Relaxed structures: Mg2TiO4

In Mg2TiO4, one Ti atom in 4 was replaced by Mn or Te. All runs used one cell of 28 atoms, in which the atoms and the lattice relaxed.

Mg2TiO4 (P4122), relaxed in SOGGA (VASP):
{"group": "P4_122", "cell": {"a": 5.972, "c": 8.375}, "sites": [["Mg", "4a", 0, 0.2495, 0], ["Mg", "4c", 0.2517, 0.2517, 0.375], ["O", "8d", 0.0273, 0.2628, 0.7519], ["O", "8d", 0.2615, 0.4833, 0.9834], ["Ti", "4b", 0.2377, 0.5, 0.75]]}

Mn substituting for Ti in Mg2TiO4 (P4122), 1 in 4, spin-polarized, relaxed in HSE06 (VASP):
28
Lattice="5.9478 0 -0.0061 0 5.9493 0 -0.0085 0 8.3547" pbc="T T T"
O 4.344 0.191 0.011
Mg 0 1.462 0
Mn 2.974 1.476 -0.003
O 4.361 2.848 0.117
Mg 1.52 4.469 1.03
O 3.062 1.547 1.903
O 5.774 1.561 2.065
Ti 4.531 2.963 2.087
O 5.778 4.378 2.065
Mg 4.44 5.949 2.051
O 3.068 4.388 2.233
Mg 1.492 1.494 3.108
O 4.392 3.062 4.029
Mg -0.004 4.475 4.177
Ti 2.97 4.545 4.174
O 1.562 5.791 4.195
O 4.378 5.791 4.154
O 1.547 3.062 4.32
Mg 4.447 1.494 5.241
O 2.871 4.388 6.115
O 0.165 1.561 6.284
Ti 1.408 2.963 6.262
O 0.161 4.378 6.283
Mg 1.499 5.949 6.298
O 2.877 1.547 6.445
Mg 4.419 4.469 7.318
O 1.578 2.848 8.232
O 1.596 0.191 8.338

Mn substituting for Ti in Mg2TiO4 (P4122), 1 in 4, spin-polarized, relaxed in PBEsol (VASP):
28
Lattice="5.9571 0 -0.0072 0 5.9597 0 -0.0102 0 8.3496" pbc="T T T"
O 4.351 0.193 0.007
Mg 0 1.47 0
Mn 2.979 1.48 -0.004
O 4.365 2.853 0.111
Mg 1.52 4.478 1.028
O 3.065 1.553 1.905
Mg 4.442 0 2.049
O 5.782 1.558 2.062
Ti 4.532 2.968 2.084
O 5.786 4.389 2.059
O 3.072 4.396 2.227
Mg 1.492 1.494 3.104
O 4.397 3.066 4.031
O 4.39 5.801 4.149
Mg -0.005 4.477 4.175
Ti 2.973 4.551 4.171
O 1.557 5.801 4.194
O 1.55 3.066 4.312
Mg 4.455 1.494 5.238
O 2.875 4.396 6.115
Mg 1.505 0 6.294
O 0.165 1.558 6.28
Ti 1.414 2.968 6.258
O 0.161 4.389 6.283
O 2.882 1.553 6.437
Mg 4.427 4.478 7.315
O 1.582 2.853 8.232
O 1.596 0.193 8.335

Mn substituting for Ti in Mg2TiO4 (P4122), 1 in 4, spin-polarized, relaxed in r2SCAN (VASP):
28
Lattice="5.9515 0 -0.0075 0 5.9548 0 -0.0105 0 8.3565" pbc="T T T"
O 4.352 0.184 0.013
Mg 0 1.46 0
Mn 2.976 1.473 -0.004
O 4.369 2.849 0.107
Mg 1.519 4.474 1.03
O 3.064 1.544 1.91
Mg 4.447 0 2.051
O 5.785 1.553 2.058
Ti 4.534 2.966 2.085
O 5.789 4.391 2.069
O 3.072 4.399 2.224
Mg 1.491 1.494 3.108
O 4.399 3.067 4.038
O 4.389 5.805 4.147
Mg -0.005 4.483 4.178
Ti 2.971 4.551 4.175
O 1.552 5.805 4.202
O 1.542 3.067 4.311
Mg 4.45 1.494 5.241
O 2.869 4.399 6.125
Mg 1.494 0 6.298
O 0.156 1.553 6.291
Ti 1.407 2.966 6.264
O 0.152 4.391 6.28
O 2.877 1.544 6.439
Mg 4.422 4.474 7.319
O 1.572 2.849 8.242
O 1.589 0.184 8.336

Mn substituting for Ti in Mg2TiO4 (P4122), 1 in 4, spin-polarized, relaxed in SOGGA (VASP):
28
Lattice="5.951 0 -0.0076 0 5.9537 0 -0.0106 0 8.3366" pbc="T T T"
O 4.345 0.194 0.006
Mg 0 1.47 0
Mn 2.976 1.48 -0.004
O 4.36 2.85 0.109
Mg 1.518 4.474 1.026
O 3.061 1.552 1.902
Mg 4.436 0 2.046
O 5.775 1.557 2.06
Ti 4.526 2.965 2.081
O 5.779 4.385 2.054
O 3.068 4.39 2.223
Mg 1.49 1.492 3.099
O 4.391 3.063 4.025
O 4.384 5.794 4.143
Mg -0.005 4.471 4.168
Ti 2.97 4.545 4.165
O 1.556 5.794 4.186
O 1.55 3.063 4.304
Mg 4.451 1.492 5.23
O 2.872 4.39 6.106
Ti 1.414 2.965 6.248
Mg 1.504 0 6.283
O 0.165 1.557 6.269
O 0.162 4.385 6.275
O 2.879 1.552 6.427
Mg 4.422 4.474 7.303
O 1.581 2.85 8.22
O 1.595 0.194 8.323

Te substituting for Ti in Mg2TiO4 (P4122), 1 in 4, relaxed in HSE06 (VASP):
28
Lattice="6.0403 0 0.0616 0 6.0133 0 0.0861 0 8.5361" pbc="T T T"
Te 3.02 1.425 0.031
Mg 0 1.527 0
O 4.496 0.1 0.087
O 4.657 3.044 0.3
Mg 1.531 4.474 1.134
O 3.236 1.524 2.152
O 5.962 1.584 2.176
Ti 4.703 3.02 2.212
Mg 4.622 6.001 2.246
O 3.17 4.415 2.324
O 5.943 4.45 2.299
Mg 1.575 1.51 3.267
O 4.515 3.124 4.179
Mg 0.043 4.525 4.268
Ti 3.063 4.566 4.299
O 1.648 5.832 4.295
O 4.478 5.832 4.303
O 1.612 3.124 4.419
Mg 4.551 1.51 5.33
O 2.956 4.415 6.274
O 0.183 4.45 6.298
O 2.89 1.524 6.446
O 0.165 1.584 6.421
Ti 1.423 3.02 6.386
Mg 1.505 6.001 6.351
Mg 4.595 4.474 7.463
O 1.469 3.044 8.298
O 1.631 0.1 8.51

Te substituting for Ti in Mg2TiO4 (P4122), 1 in 4, relaxed in PBEsol (VASP):
28
Lattice="6.0491 0 0.0614 0 6.0246 0 0.0861 0 8.53" pbc="T T T"
Te 3.025 1.449 0.031
Mg 0 1.513 0
O 4.537 0.083 0.103
O 4.634 3.024 0.28
Mg 1.536 4.489 1.131
O 3.238 1.546 2.169
O 5.966 1.584 2.18
Ti 4.705 3.02 2.228
Mg 4.624 6.007 2.228
O 3.173 4.427 2.32
O 5.951 4.456 2.294
Mg 1.569 1.517 3.265
O 4.523 3.137 4.184
Mg 0.043 4.538 4.265
Ti 3.068 4.587 4.296
O 1.645 5.851 4.296
O 4.491 5.851 4.295
O 1.612 3.137 4.408
Mg 4.566 1.517 5.326
O 2.962 4.427 6.271
O 0.184 4.456 6.298
O 2.897 1.546 6.423
O 0.169 1.584 6.411
Ti 1.43 3.02 6.363
Mg 1.512 6.007 6.363
Mg 4.599 4.489 7.46
O 1.501 3.024 8.312
O 1.599 0.083 8.489

Te substituting for Ti in Mg2TiO4 (P4122), 1 in 4, relaxed in r2SCAN (VASP):
28
Lattice="6.0438 0 0.0604 0 6.0189 0 0.0846 0 8.5361" pbc="T T T"
Te 3.022 1.425 0.03
Mg 0 1.515 0
O 4.518 0.085 0.1
O 4.653 3.032 0.282
Mg 1.533 4.48 1.131
O 3.237 1.529 2.166
O 5.97 1.576 2.171
Ti 4.705 3.021 2.217
Mg 4.628 6.005 2.239
O 3.173 4.43 2.314
O 5.953 4.461 2.299
Mg 1.57 1.513 3.266
O 4.523 3.132 4.189
Mg 0.042 4.537 4.268
Ti 3.064 4.579 4.298
O 1.638 5.85 4.302
O 4.491 5.85 4.294
O 1.605 3.132 4.407
Mg 4.558 1.513 5.331
O 2.956 4.43 6.283
O 0.175 4.461 6.298
O 2.892 1.529 6.431
O 0.158 1.576 6.426
Ti 1.423 3.021 6.379
Mg 1.5 6.005 6.358
Mg 4.596 4.48 7.465
O 1.476 3.032 8.315
O 1.611 0.085 8.497

Te substituting for Ti in Mg2TiO4 (P4122), 1 in 4, relaxed in SOGGA (VASP):
28
Lattice="6.0411 0 0.0626 0 6.0165 0 0.0878 0 8.5203" pbc="T T T"
Te 3.021 1.449 0.031
Mg 0 1.511 0
O 4.528 0.084 0.103
O 4.628 3.021 0.281
Mg 1.537 4.483 1.132
O 3.234 1.545 2.166
O 5.959 1.582 2.178
Ti 4.699 3.016 2.226
Mg 4.617 5.998 2.226
O 3.171 4.42 2.318
O 5.944 4.45 2.292
Mg 1.567 1.515 3.262
O 4.518 3.133 4.18
Mg 0.044 4.532 4.26
Ti 3.064 4.579 4.291
O 1.644 5.843 4.292
O 4.485 5.843 4.291
O 1.611 3.133 4.403
Mg 4.562 1.515 5.321
O 0.184 4.45 6.291
O 2.958 4.42 6.265
O 2.895 1.545 6.417
O 0.17 1.582 6.405
Ti 1.43 3.016 6.357
Mg 1.512 5.998 6.357
Mg 4.592 4.483 7.451
O 1.501 3.021 8.301
O 1.6 0.084 8.48
